Relaxed structures: P63/mcm Nb5N6(10-10) on P41212 SiO2(100)

2 cells of Nb5N6(10-10) on 3 of SiO2(100), with [1-210] along [010]; the film is strained by −1.0% and −4.7% in the plane and +2.1% along its normal. The learned potential PET-MAD placed the film on the substrate, for up to three pairs of terminations. DFT then relaxed up to 6 Å on each side of the interface, with the rest of the substrate held and the rest of the film rigid, and the same atoms of each slab alone.

The interface (72 N, 60 Nb, 96 O and 48 Si atoms), relaxed in r2SCAN+rVV10:
276
Lattice="4.9536 0 0 0 20.5657 0 0 0 46.08" pbc="T T F"
O 1.137 3.572 6.855
O 1.137 10.427 6.855
O 1.137 17.282 6.855
O 0.629 6.293 7.334
O 0.629 13.148 7.334
O 0.629 20.004 7.334
O 3.039 5.474 7.414
O 3.039 12.329 7.414
O 3.039 19.185 7.414
Si 1.492 4.84 7.617
Si 1.492 11.696 7.617
Si 1.492 18.551 7.617
Si 4.087 6.593 7.66
Si 4.087 13.448 7.66
Si 4.087 20.304 7.66
O 3.666 1.179 8.126
O 3.666 8.034 8.126
O 3.666 14.889 8.126
O 1.343 4.765 9.275
O 1.343 11.62 9.275
O 1.343 18.475 9.275
Si 3.437 1.758 9.65
Si 3.437 8.613 9.65
Si 3.437 15.468 9.65
O 1.906 2.177 9.847
O 1.906 9.032 9.847
O 1.906 15.887 9.847
O 4.392 3.012 9.934
O 4.392 9.867 9.934
O 4.392 16.722 9.934
Si 0.978 3.47 10.157
Si 0.978 10.325 10.157
Si 0.978 17.18 10.157
O 3.796 0.462 10.559
O 3.796 7.317 10.559
O 3.796 14.172 10.559
O 1.174 3.877 11.707
O 1.174 10.733 11.707
O 1.174 17.588 11.707
Si 3.989 0 12.102
Si 3.989 6.855 12.102
Si 3.989 13.71 12.102
O 0.569 6.405 12.312
O 0.569 13.261 12.312
O 0.569 20.116 12.312
O 3.046 5.591 12.44
O 3.046 12.447 12.44
O 3.046 19.302 12.44
Si 1.513 5.141 12.65
Si 1.513 11.997 12.65
Si 1.513 18.852 12.65
O 3.651 1.264 13.045
O 3.651 8.119 13.045
O 3.651 14.974 13.045
O 1.302 4.691 14.183
O 1.302 11.547 14.183
O 1.302 18.402 14.183
Si 3.441 1.714 14.579
Si 3.441 8.569 14.579
Si 3.441 15.424 14.579
O 1.908 2.164 14.789
O 1.908 9.019 14.789
O 1.908 15.874 14.789
O 4.385 2.978 14.917
O 4.385 9.833 14.917
O 4.385 16.688 14.917
Si 0.964 3.428 15.127
Si 0.964 10.283 15.127
Si 0.964 17.138 15.127
O 3.779 0.45 15.522
O 3.779 7.305 15.522
O 3.779 14.16 15.522
O 1.174 3.877 16.66
O 1.174 10.733 16.66
O 1.174 17.588 16.66
Si 3.989 0 17.056
Si 3.989 6.855 17.056
Si 3.989 13.71 17.056
O 0.569 6.405 17.266
O 0.569 13.261 17.266
O 0.569 20.116 17.266
O 3.046 5.591 17.394
O 3.046 12.447 17.394
O 3.046 19.302 17.394
Si 1.513 5.141 17.604
Si 1.513 11.997 17.604
Si 1.513 18.852 17.604
O 3.651 1.264 17.999
O 3.651 8.119 17.999
O 3.651 14.974 17.999
O 1.302 4.691 19.137
O 1.302 11.547 19.137
O 1.302 18.402 19.137
Si 3.441 1.714 19.532
Si 3.441 8.569 19.532
Si 3.441 15.424 19.532
O 1.908 2.164 19.742
O 1.908 9.019 19.742
O 1.908 15.874 19.742
O 4.385 2.978 19.871
O 4.385 9.833 19.871
O 4.385 16.688 19.871
Si 0.964 3.428 20.081
Si 0.964 10.283 20.081
Si 0.964 17.138 20.081
O 3.747 0.419 20.438
O 3.825 7.338 20.471
O 3.879 14.182 20.486
O 1.172 3.804 21.639
O 1.131 10.648 21.631
O 1.159 17.7 21.6
Si 4.181 6.61 21.844
O 3.307 5.245 21.851
O 0.824 6.376 21.886
Si 3.9 0.133 22.016
Si 4.029 13.567 21.978
O 3.098 12.258 22.104
Si 1.767 5.134 22.328
O 0.6 13.135 22.334
O 0.471 20.245 22.276
O 2.942 19.484 22.451
Si 1.601 11.872 22.554
Si 1.42 18.97 22.584
O 3.526 1.54 22.766
O 3.486 14.647 23.026
O 3.641 7.397 23.133
O 1.723 5.066 23.948
O 4.677 9.575 24.039
O 1.653 11.334 24.093
O 1.176 18.527 24.129
Si 3.764 2.091 24.267
O 4.832 3.303 24.305
Si 3.174 15.52 24.328
O 1.619 15.937 24.3
O 4.112 16.843 24.271
Si 3.792 8.279 24.464
O 2.228 8.755 24.804
O 2.402 2.748 24.948
Si 1.067 10.025 24.89
Si 0.662 17.15 24.862
Si 1.212 3.924 24.967
O 4.248 0.838 25.136
O 4.7 7.443 25.58
O 3.566 14.697 25.688
N 1.06 4.479 26.591
Nb 4.408 5.855 27.019
Nb 1.275 8.37 27.039
Nb 4.388 0.714 27.063
Nb 4.552 10.887 27.118
Nb 2.743 3.121 27.212
N 2.73 6.93 27.206
N 2.896 9.625 27.196
N 1.191 12.133 27.162
Nb 2.731 13.395 27.188
N 1.127 14.797 27.212
Nb 4.45 15.967 27.21
N 2.825 17.224 27.194
Nb 1.307 18.552 27.171
N 2.843 19.898 27.215
N 1.142 1.756 27.278
Nb 1.87 5.582 28.513
N 0.303 6.994 28.529
N 3.645 4.467 28.569
N 0.327 9.605 28.604
N 0.332 19.882 28.639
Nb 1.965 0.523 28.694
N 3.634 1.822 28.702
Nb 0.327 3.159 28.691
Nb 3.628 8.278 28.698
Nb 2.044 10.869 28.664
N 3.65 12.146 28.67
Nb 0.334 13.434 28.73
N 3.658 14.761 28.693
Nb 1.985 15.991 28.7
N 0.348 17.258 28.652
Nb 3.673 18.566 28.717
N 2.73 6.907 30.127
N 1.168 1.826 30.213
Nb 2.873 3.141 30.22
N 1.159 4.458 30.205
Nb 1.088 8.273 30.188
N 2.793 9.574 30.197
N 1.178 12.099 30.216
Nb 2.872 13.426 30.237
N 1.167 14.74 30.231
N 2.807 17.247 30.229
Nb 1.114 18.562 30.229
N 2.809 19.882 30.229
Nb 1.98 5.72 31.606
Nb 1.986 10.829 31.648
Nb 1.989 0.577 31.682
Nb 0.335 3.135 31.72
N 0.321 6.944 31.749
Nb 3.626 8.268 31.701
Nb 0.34 13.412 31.723
Nb 1.989 15.984 31.68
Nb 3.638 18.563 31.716
N 3.646 1.81 31.771
N 3.632 4.465 31.767
N 0.327 9.594 31.755
N 3.641 12.081 31.772
N 3.646 14.741 31.774
N 0.33 17.23 31.773
N 0.334 19.886 31.774
N 1.171 1.814 33.245
N 2.8 6.958 33.245
N 1.171 12.097 33.245
N 2.8 17.241 33.245
Nb 4.463 0.559 33.293
Nb 2.821 3.132 33.314
N 1.173 4.451 33.253
Nb 4.458 5.7 33.294
Nb 1.149 8.273 33.314
N 2.795 9.589 33.253
Nb 4.463 10.842 33.293
Nb 2.821 13.415 33.314
N 1.173 14.734 33.253
Nb 4.458 15.983 33.294
Nb 1.149 18.556 33.314
N 2.795 19.872 33.253
N 3.654 1.807 34.807
Nb 0.386 3.132 34.792
N 3.648 4.457 34.807
N 0.316 6.947 34.806
Nb 3.584 8.274 34.794
N 0.319 9.598 34.807
N 3.654 12.09 34.807
Nb 0.386 13.415 34.792
N 3.648 14.74 34.807
N 0.316 17.23 34.806
Nb 3.584 18.557 34.794
N 0.319 19.881 34.807
Nb 4.465 0.558 36.277
Nb 2.796 3.131 36.288
Nb 4.46 5.702 36.275
Nb 1.173 8.271 36.29
Nb 4.465 10.841 36.277
Nb 2.796 13.413 36.288
Nb 4.46 15.985 36.275
Nb 1.173 18.554 36.29
N 1.143 1.814 36.37
N 1.144 4.448 36.369
N 2.827 6.955 36.371
N 2.824 9.591 36.371
N 1.143 12.097 36.37
N 1.144 14.731 36.369
N 2.827 17.238 36.371
N 2.824 19.873 36.371
N 3.629 1.827 37.861
Nb 0.337 3.133 37.873
N 3.629 4.436 37.861
N 0.34 6.969 37.864
Nb 3.632 8.273 37.873
N 0.338 9.577 37.865
N 3.629 12.11 37.861
Nb 0.337 13.416 37.873
N 3.629 14.719 37.861
N 0.34 17.252 37.864
Nb 3.632 18.556 37.873
N 0.338 19.86 37.865
Nb 1.985 0.56 38.053
Nb 1.982 5.706 38.053
Nb 1.985 10.843 38.053
Nb 1.982 15.989 38.053
N 1.243 1.83 39.316
Nb 2.691 3.134 39.281
N 1.239 4.433 39.317
N 2.728 6.972 39.32
Nb 1.277 8.275 39.286
N 2.729 9.575 39.321
N 1.243 12.113 39.316
Nb 2.691 13.416 39.281
N 1.239 14.716 39.317
N 2.728 17.255 39.32
Nb 1.277 18.558 39.286
N 2.729 19.858 39.321

The strained slab of P63/mcm Nb5N6(10-10) alone (72 N and 60 Nb atoms), relaxed in r2SCAN+rVV10:
132
Lattice="4.9536 0 0 0 20.5657 0 0 0 25.6" pbc="T T F"
N 1.127 1.81 6.654
N 1.127 4.526 6.653
N 2.834 6.95 6.655
N 2.835 9.667 6.651
N 1.127 12.093 6.654
N 1.127 14.809 6.653
N 2.834 17.233 6.655
N 2.835 19.95 6.651
Nb 4.457 0.597 6.768
Nb 2.644 3.167 6.821
Nb 4.458 5.739 6.769
Nb 1.317 8.31 6.822
Nb 4.457 10.88 6.768
Nb 2.644 13.45 6.821
Nb 4.458 16.021 6.769
Nb 1.317 18.593 6.822
Nb 1.981 0.596 8.21
Nb 1.981 5.737 8.212
Nb 1.981 10.879 8.21
Nb 1.981 16.02 8.212
N 3.663 1.833 8.262
Nb 0.307 3.167 8.266
N 3.663 4.502 8.261
N 0.298 6.974 8.261
Nb 3.654 8.309 8.266
N 0.298 9.643 8.262
N 3.663 12.116 8.262
Nb 0.307 13.45 8.266
N 3.663 14.785 8.261
N 0.298 17.257 8.261
Nb 3.654 18.592 8.266
N 0.298 19.926 8.262
N 1.175 1.841 9.785
Nb 2.871 3.167 9.821
N 1.173 4.492 9.784
N 2.787 6.983 9.785
Nb 1.09 8.309 9.821
N 2.788 9.634 9.784
N 1.175 12.124 9.785
Nb 2.871 13.45 9.821
N 1.173 14.775 9.784
N 2.787 17.266 9.785
Nb 1.09 18.591 9.821
N 2.788 19.916 9.784
Nb 1.982 0.595 11.239
Nb 1.979 5.737 11.239
Nb 1.982 10.878 11.239
Nb 1.979 16.02 11.239
Nb 0.337 3.168 11.3
Nb 3.625 8.309 11.3
Nb 0.337 13.451 11.3
Nb 3.625 18.592 11.3
N 3.639 1.84 11.355
N 3.638 4.494 11.354
N 0.322 6.981 11.356
N 0.323 9.635 11.354
N 3.639 12.123 11.355
N 3.638 14.777 11.354
N 0.322 17.264 11.356
N 0.323 19.918 11.354
N 1.167 1.849 12.829
N 1.169 4.486 12.837
N 2.796 6.993 12.83
N 2.791 9.624 12.837
N 1.167 12.132 12.829
N 1.169 14.769 12.837
N 2.796 17.276 12.83
N 2.791 19.907 12.837
Nb 4.458 0.594 12.877
Nb 2.817 3.167 12.899
Nb 4.454 5.735 12.878
Nb 1.144 8.308 12.899
Nb 4.458 10.877 12.877
Nb 2.817 13.45 12.899
Nb 4.454 16.018 12.878
Nb 1.144 18.591 12.899
N 3.65 1.842 14.392
Nb 0.381 3.167 14.377
N 3.644 4.492 14.392
N 0.312 6.982 14.39
Nb 3.58 8.309 14.379
N 0.315 9.633 14.392
N 3.65 12.125 14.392
Nb 0.381 13.45 14.377
N 3.644 14.775 14.392
N 0.312 17.265 14.39
Nb 3.58 18.592 14.379
N 0.315 19.916 14.392
Nb 4.461 0.593 15.861
Nb 2.792 3.166 15.873
Nb 4.456 5.737 15.859
Nb 1.169 8.306 15.875
Nb 4.461 10.876 15.861
Nb 2.792 13.448 15.873
Nb 4.456 16.02 15.859
Nb 1.169 18.589 15.875
N 1.139 1.849 15.955
N 1.14 4.483 15.954
N 2.823 6.99 15.955
N 2.82 9.626 15.956
N 1.139 12.132 15.955
N 1.14 14.766 15.954
N 2.823 17.273 15.955
N 2.82 19.908 15.956
N 3.625 1.862 17.445
N 3.624 4.471 17.446
N 0.335 7.004 17.449
N 0.334 9.612 17.45
N 3.625 12.145 17.445
N 3.624 14.754 17.446
N 0.335 17.287 17.449
N 0.334 19.895 17.45
Nb 0.333 3.168 17.458
Nb 3.628 8.308 17.457
Nb 0.333 13.451 17.458
Nb 3.628 18.591 17.457
Nb 1.981 0.595 17.638
Nb 1.978 5.741 17.637
Nb 1.981 10.878 17.638
Nb 1.978 16.024 17.637
N 1.239 1.865 18.9
Nb 2.687 3.168 18.866
N 1.235 4.468 18.901
N 2.724 7.007 18.905
Nb 1.273 8.31 18.871
N 2.725 9.61 18.905
N 1.239 12.148 18.9
Nb 2.687 13.451 18.866
N 1.235 14.751 18.901
N 2.724 17.29 18.905
Nb 1.273 18.593 18.871
N 2.725 19.892 18.905

The interface (72 N, 60 Nb, 96 O and 48 Si atoms), relaxed in r2SCAN+rVV10:
276
Lattice="4.9536 0 0 0 20.5657 0 0 0 48" pbc="T T F"
O 1.137 3.572 7.378
O 1.137 10.427 7.378
O 1.137 17.282 7.378
O 3.039 5.474 7.937
O 0.629 6.293 7.857
O 3.039 12.329 7.937
O 0.629 13.148 7.857
O 3.039 19.185 7.937
O 0.629 20.004 7.857
Si 1.492 4.84 8.14
Si 1.492 11.696 8.14
Si 1.492 18.551 8.14
Si 4.087 6.593 8.183
Si 4.087 13.448 8.183
Si 4.087 20.304 8.183
O 3.666 1.179 8.649
O 3.666 8.034 8.649
O 3.666 14.889 8.649
O 1.343 4.765 9.798
O 1.343 11.62 9.798
O 1.343 18.475 9.798
Si 3.437 1.758 10.174
Si 3.437 8.613 10.174
Si 3.437 15.468 10.174
O 1.906 2.177 10.37
O 1.906 9.032 10.37
O 1.906 15.887 10.37
O 4.392 3.012 10.457
O 4.392 9.867 10.457
O 4.392 16.722 10.457
Si 0.978 3.47 10.68
Si 0.978 10.325 10.68
Si 0.978 17.18 10.68
O 3.796 0.462 11.082
O 3.796 7.317 11.082
O 3.796 14.172 11.082
O 1.174 3.877 12.229
O 1.174 10.733 12.229
O 1.174 17.588 12.229
Si 3.989 0 12.625
Si 3.989 6.855 12.625
Si 3.989 13.71 12.625
O 0.569 6.405 12.835
O 0.569 13.261 12.835
O 0.569 20.116 12.835
O 3.046 5.591 12.963
O 3.046 12.447 12.963
O 3.046 19.302 12.963
Si 1.513 5.141 13.173
Si 1.513 11.997 13.173
Si 1.513 18.852 13.173
O 3.651 1.264 13.568
O 3.651 8.119 13.568
O 3.651 14.974 13.568
O 1.302 4.691 14.706
O 1.302 11.547 14.706
O 1.302 18.402 14.706
Si 3.441 1.714 15.102
Si 3.441 8.569 15.102
Si 3.441 15.424 15.102
O 1.908 2.164 15.312
O 1.908 9.019 15.312
O 1.908 15.874 15.312
O 4.385 2.978 15.44
O 4.385 9.833 15.44
O 4.385 16.688 15.44
Si 0.964 3.428 15.65
Si 0.964 10.283 15.65
Si 0.964 17.138 15.65
O 3.779 0.45 16.045
O 3.779 7.305 16.045
O 3.779 14.16 16.045
O 1.174 3.877 17.183
O 1.174 10.733 17.183
O 1.174 17.588 17.183
Si 3.989 0 17.579
Si 3.989 6.855 17.579
Si 3.989 13.71 17.579
O 0.569 6.405 17.789
O 0.569 13.261 17.789
O 0.569 20.116 17.789
O 3.046 5.591 17.917
O 3.046 12.447 17.917
O 3.046 19.302 17.917
Si 1.513 5.141 18.127
Si 1.513 11.997 18.127
Si 1.513 18.852 18.127
O 3.651 1.264 18.522
O 3.651 8.119 18.522
O 3.651 14.974 18.522
O 1.302 4.691 19.66
O 1.302 11.547 19.66
O 1.302 18.402 19.66
Si 3.441 1.714 20.055
Si 3.441 8.569 20.055
Si 3.441 15.424 20.055
O 1.908 2.164 20.265
O 1.908 9.019 20.265
O 1.908 15.874 20.265
O 4.385 2.978 20.393
O 4.385 9.833 20.393
O 4.385 16.688 20.393
Si 0.964 3.428 20.604
Si 0.964 10.283 20.604
Si 0.964 17.138 20.604
O 3.796 14.012 20.81
O 3.738 7.278 20.958
O 3.734 0.55 21.118
O 1.325 3.822 22.131
O 1.154 17.66 22.137
O 1.124 10.717 22.154
O 0.806 6.357 22.28
Si 4.223 6.828 22.417
Si 3.901 13.615 22.375
Si 3.985 0.052 22.625
O 0.605 20.253 22.669
O 0.426 13.183 22.835
O 3.084 19.293 22.818
Si 1.692 5.186 22.916
O 3.258 5.586 22.872
O 2.902 12.474 22.893
O 3.52 15.085 22.967
Si 1.52 18.973 23.019
Si 1.403 11.925 23.191
O 4.243 8.072 23.425
O 3.589 1.09 23.805
Si 3.323 15.697 24.403
O 1.218 4.944 24.461
O 4.204 17.045 24.597
O 1.257 18.692 24.603
O 1.228 11.455 24.732
O 1.775 16.151 24.728
O 1.524 2.393 24.86
O 2.466 9.218 24.862
Si 3.833 8.374 24.964
Si 3.067 1.934 25.083
O 4.003 3.295 25.149
Si 0.712 17.309 25.223
Si 0.63 3.675 25.322
O 3.476 6.913 25.605
O 3.563 14.692 25.621
O 4.945 9.327 25.685
Si 1.452 10.14 25.743
O 3.05 1.134 26.502
Nb 2.534 5.74 26.849
N 0.951 4.196 26.893
N 0.828 17.152 26.897
N 0.924 6.838 27.008
Nb 2.423 15.628 26.964
N 0.872 14.476 27.055
Nb 3.462 0.432 28.331
Nb 1.454 8.126 28.348
N 0.073 1.706 28.429
N 3.298 4.192 28.388
Nb 4.949 5.521 28.395
N 3.243 6.851 28.447
Nb 3.229 10.683 28.39
N 4.832 11.928 28.449
Nb 1.417 13.165 28.366
Nb 4.894 15.807 28.438
N 3.238 17.137 28.391
Nb 1.536 3.056 28.477
N 4.84 9.317 28.537
N 3.207 14.462 28.495
Nb 1.482 18.271 28.47
N 4.944 19.623 28.454
N 2.459 1.677 29.876
Nb 4.063 2.921 29.942
N 0.804 4.213 29.944
N 0.798 6.871 29.907
N 2.398 9.365 29.929
N 2.378 11.933 29.941
Nb 3.999 13.19 29.936
N 0.768 14.454 29.929
N 2.457 19.666 29.852
Nb 0.832 0.385 29.982
Nb 2.466 5.522 29.986
Nb 3.998 8.085 29.962
Nb 0.758 10.648 30.021
Nb 2.43 15.798 30.009
N 0.777 17.123 29.969
Nb 4.011 18.378 29.967
Nb 3.221 0.377 31.482
N 4.899 1.708 31.477
N 3.304 4.189 31.49
Nb 0.033 5.518 31.49
N 3.281 6.827 31.501
N 4.862 9.317 31.495
Nb 3.181 10.651 31.491
N 4.861 11.985 31.492
N 3.281 14.469 31.497
Nb 0.015 15.794 31.505
N 3.276 17.123 31.501
N 4.885 19.607 31.473
Nb 0.771 0.372 32.978
N 2.42 1.687 33.038
Nb 4.085 2.941 32.997
N 0.792 4.194 33.049
Nb 2.444 5.513 32.977
N 0.798 6.831 33.04
Nb 4.084 8.079 33.001
N 2.422 9.338 33.049
Nb 0.771 10.655 32.978
N 2.42 11.97 33.038
Nb 4.085 13.224 32.997
N 0.792 14.477 33.049
Nb 2.444 15.796 32.977
N 0.798 17.113 33.04
Nb 4.084 18.362 33.001
N 2.422 19.621 33.049
N 4.897 1.69 34.529
N 3.27 4.197 34.521
N 3.275 6.829 34.529
N 4.899 9.337 34.521
N 4.897 11.973 34.529
N 3.27 14.48 34.521
N 3.275 17.111 34.529
N 4.899 19.62 34.521
Nb 3.249 0.372 34.59
Nb 1.611 2.939 34.57
Nb 4.921 5.513 34.591
Nb 1.607 8.081 34.569
Nb 3.249 10.655 34.59
Nb 1.611 13.222 34.57
Nb 4.921 15.796 34.591
Nb 1.607 18.364 34.569
Nb 2.487 5.514 36.049
Nb 2.487 15.796 36.049
Nb 0.717 0.371 36.068
N 2.412 1.681 36.072
N 0.811 4.18 36.08
N 0.807 6.844 36.082
N 2.408 9.346 36.071
Nb 0.717 10.654 36.068
N 2.412 11.963 36.072
N 0.811 14.463 36.08
N 0.807 17.127 36.082
N 2.408 19.629 36.071
Nb 3.241 0.371 37.578
Nb 1.656 2.962 37.585
Nb 4.904 5.512 37.583
Nb 1.652 8.062 37.584
Nb 3.241 10.654 37.578
Nb 1.656 13.245 37.585
Nb 4.904 15.795 37.583
Nb 1.652 18.345 37.584
N 4.904 1.703 37.67
N 3.246 4.242 37.657
N 3.25 6.785 37.653
N 4.905 9.317 37.672
N 4.904 11.986 37.67
N 3.246 14.524 37.657
N 3.25 17.068 37.653
N 4.905 19.6 37.672
Nb 4.223 2.906 39.15
N 0.807 4.167 39.121
Nb 2.314 5.516 39.079
N 0.81 6.855 39.122
Nb 4.222 8.11 39.149
N 2.434 9.331 39.146
Nb 4.223 13.189 39.15
N 0.807 14.45 39.121
Nb 2.314 15.799 39.079
N 0.81 17.137 39.122
Nb 4.222 18.392 39.149
N 2.434 19.614 39.146
Nb 0.769 0.37 39.185
N 2.433 1.69 39.152
Nb 0.769 10.652 39.185
N 2.433 11.973 39.152
Nb 3.383 0.367 40.575
N 4.748 1.736 40.638
N 4.749 9.283 40.633
Nb 3.383 10.65 40.575
N 4.748 12.019 40.638
N 4.749 19.566 40.633

The strained slab of P63/mcm Nb5N6(10-10) alone (72 N and 60 Nb atoms), relaxed in r2SCAN+rVV10:
132
Lattice="4.9536 0 0 0 20.5657 0 0 0 26.88" pbc="T T F"
N 0.955 4.217 6.562
Nb 2.389 5.566 6.648
N 0.955 6.915 6.562
N 0.955 14.5 6.562
Nb 2.389 15.849 6.648
N 0.955 17.198 6.562
Nb 1.468 2.993 7.983
Nb 4.944 5.566 8.012
Nb 1.468 8.137 7.983
Nb 1.468 13.276 7.983
Nb 4.944 15.848 8.012
Nb 1.468 18.42 7.983
N 4.906 1.745 8.104
N 3.267 4.225 8.091
N 3.267 6.906 8.091
N 4.905 9.385 8.108
N 4.906 12.028 8.104
N 3.267 14.508 8.091
N 3.267 17.189 8.091
N 4.905 19.667 8.107
Nb 3.345 0.425 8.165
Nb 3.345 10.707 8.165
N 2.431 1.724 9.609
Nb 4.038 2.984 9.603
N 0.798 4.238 9.562
Nb 2.45 5.565 9.636
N 0.798 6.893 9.562
Nb 4.037 8.146 9.607
N 2.431 9.406 9.61
N 2.431 12.007 9.609
Nb 4.038 13.267 9.603
N 0.798 14.521 9.562
Nb 2.45 15.848 9.636
N 0.797 17.176 9.562
Nb 4.037 18.429 9.607
N 2.431 19.689 9.61
Nb 0.801 0.424 9.665
Nb 0.801 10.707 9.665
N 4.889 1.759 11.144
N 3.287 4.244 11.144
Nb 0.033 5.566 11.136
N 3.286 6.887 11.144
N 4.888 9.372 11.147
N 4.889 12.042 11.144
N 3.287 14.527 11.144
Nb 0.033 15.849 11.136
N 3.286 17.169 11.144
N 4.888 19.655 11.147
Nb 3.208 0.424 11.166
Nb 3.208 10.707 11.166
Nb 0.778 0.425 12.634
Nb 2.451 5.567 12.633
Nb 0.778 10.708 12.634
Nb 2.451 15.85 12.633
N 2.427 1.741 12.694
Nb 4.092 2.995 12.653
N 0.799 4.248 12.704
N 0.805 6.884 12.695
Nb 4.091 8.133 12.657
N 2.429 9.392 12.705
N 2.427 12.024 12.694
Nb 4.092 13.277 12.653
N 0.799 14.531 12.704
N 0.805 17.167 12.695
Nb 4.091 18.416 12.657
N 2.429 19.675 12.705
Nb 3.256 0.426 14.246
N 4.904 1.744 14.185
Nb 1.618 2.993 14.225
N 3.277 4.251 14.177
Nb 4.928 5.566 14.247
N 3.282 6.882 14.185
Nb 1.614 8.135 14.225
N 4.905 9.39 14.177
Nb 3.256 10.708 14.246
N 4.904 12.027 14.185
Nb 1.618 13.276 14.225
N 3.277 14.534 14.177
Nb 4.928 15.849 14.247
N 3.282 17.165 14.185
Nb 1.614 18.418 14.225
N 4.905 19.673 14.177
Nb 0.724 0.425 15.724
N 2.419 1.734 15.728
N 0.818 4.234 15.736
Nb 2.494 5.567 15.705
N 0.814 6.898 15.738
N 2.415 9.4 15.727
Nb 0.724 10.708 15.724
N 2.419 12.017 15.728
N 0.818 14.517 15.736
Nb 2.494 15.85 15.705
N 0.814 17.181 15.738
N 2.415 19.683 15.727
Nb 3.248 0.425 17.234
Nb 1.663 3.016 17.241
Nb 4.911 5.566 17.239
Nb 1.659 8.116 17.24
Nb 3.248 10.708 17.234
Nb 1.663 13.299 17.241
Nb 4.911 15.849 17.239
Nb 1.659 18.399 17.24
N 4.911 1.757 17.326
N 3.253 4.295 17.313
N 3.257 6.839 17.309
N 4.912 9.371 17.327
N 4.911 12.04 17.326
N 3.253 14.578 17.313
N 3.257 17.122 17.309
N 4.912 19.654 17.327
Nb 2.321 5.57 18.735
Nb 2.321 15.853 18.735
Nb 0.776 0.423 18.841
N 2.44 1.744 18.808
Nb 4.23 2.96 18.806
N 0.814 4.221 18.777
N 0.817 6.908 18.778
Nb 4.229 8.163 18.805
N 2.441 9.385 18.802
Nb 0.776 10.706 18.841
N 2.44 12.027 18.808
Nb 4.23 13.243 18.806
N 0.814 14.504 18.777
N 0.817 17.191 18.778
Nb 4.229 18.446 18.805
N 2.441 19.668 18.802
Nb 3.39 0.421 20.231
Nb 3.39 10.704 20.231
N 4.755 1.79 20.294
N 4.756 9.337 20.289
N 4.755 12.073 20.294
N 4.756 19.62 20.289
